Relaxed crystal structures

Ba2Rh3Pd (R-3m), relaxed in r2SCAN+rVV10:
{"group": "R-3m", "cell": {"a": 5.488, "c": 13.936}, "sites": [["Ba", "6c", 0, 0, 0.3774], ["Pd", "3a", 0, 0, 0], ["Rh", "9d", 0.5, 0, 0.5]]}

BaAlGe (P-6m2), relaxed in rev-vdW-DF2:
{"group": "P-6m2", "cell": {"a": 4.357, "c": 5.121}, "sites": [["Ba", "1a", 0, 0, 0], ["Al", "1d", "1/3", "2/3", 0.5], ["Ge", "1f", "2/3", "1/3", 0.5]]}

BaAlSi (P-6m2), relaxed in rev-vdW-DF2:
{"group": "P-6m2", "cell": {"a": 4.303, "c": 5.115}, "sites": [["Ba", "1a", 0, 0, 0], ["Al", "1d", "1/3", "2/3", 0.5], ["Si", "1f", "2/3", "1/3", 0.5]]}

Ba2Al2GeSi (P-6m2), relaxed in r2SCAN+rVV10:
{"group": "P-6m2", "cell": {"a": 4.318, "c": 10.351}, "sites": [["Ba", "2g", 0, 0, 0.2482], ["Al", "1c", "1/3", "2/3", 0], ["Al", "1d", "1/3", "2/3", 0.5], ["Si", "1e", "2/3", "1/3", 0], ["Ge", "1f", "2/3", "1/3", 0.5]]}

BaAlGe (P63/mmc), relaxed in rev-vdW-DF2:
{"group": "P6_3/mmc", "cell": {"a": 4.349, "c": 10.232}, "sites": [["Ba", "2a", 0, 0, 0], ["Al", "2c", "1/3", "2/3", 0.25], ["Ge", "2d", "1/3", "2/3", 0.75]]}

Ba2Al2GeSi (Pmm2), relaxed in rev-vdW-DF2:
{"group": "Pmm2", "cell": {"a": 4.341, "b": 5.112, "c": 7.48}, "sites": [["Ba", "1a", 0, 0, 0], ["Ba", "1c", 0.5, 0, 0.5018], ["Al", "1b", 0, 0.5, 0.3377], ["Al", "1d", 0.5, 0.5, 0.8315], ["Si", "1b", 0, 0.5, 0.6689], ["Ge", "1d", 0.5, 0.5, 0.1682]]}

BaGaSi (P-6m2), relaxed in rev-vdW-DF2:
{"group": "P-6m2", "cell": {"a": 4.252, "c": 5.074}, "sites": [["Ba", "1a", 0, 0, 0], ["Ga", "1d", "1/3", "2/3", 0.5], ["Si", "1f", "2/3", "1/3", 0.5]]}

Ba2Al2GeSi (Imm2), relaxed in r2SCAN+rVV10:
{"group": "Imm2", "cell": {"a": 4.319, "b": 10.345, "c": 7.479}, "sites": [["Ba", "4d", 0, 0.2492, 0], ["Al", "2a", 0, 0, 0.3362], ["Al", "2b", 0, 0.5, 0.3302], ["Si", "2a", 0, 0, 0.6668], ["Ge", "2b", 0, 0.5, 0.6667]]}

Ba2Al2GeSi (Imm2), relaxed in r2SCAN+rVV10:
{"group": "Imm2", "cell": {"a": 4.628, "b": 4.676, "c": 15.241}, "sites": [["Ba", "2a", 0, 0, 0], ["Ba", "2b", 0, 0.5, 0.2503], ["Al", "2a", 0, 0, 0.5805], ["Al", "2b", 0, 0.5, 0.8335], ["Si", "2a", 0, 0, 0.4163], ["Ge", "2b", 0, 0.5, 0.6665]]}
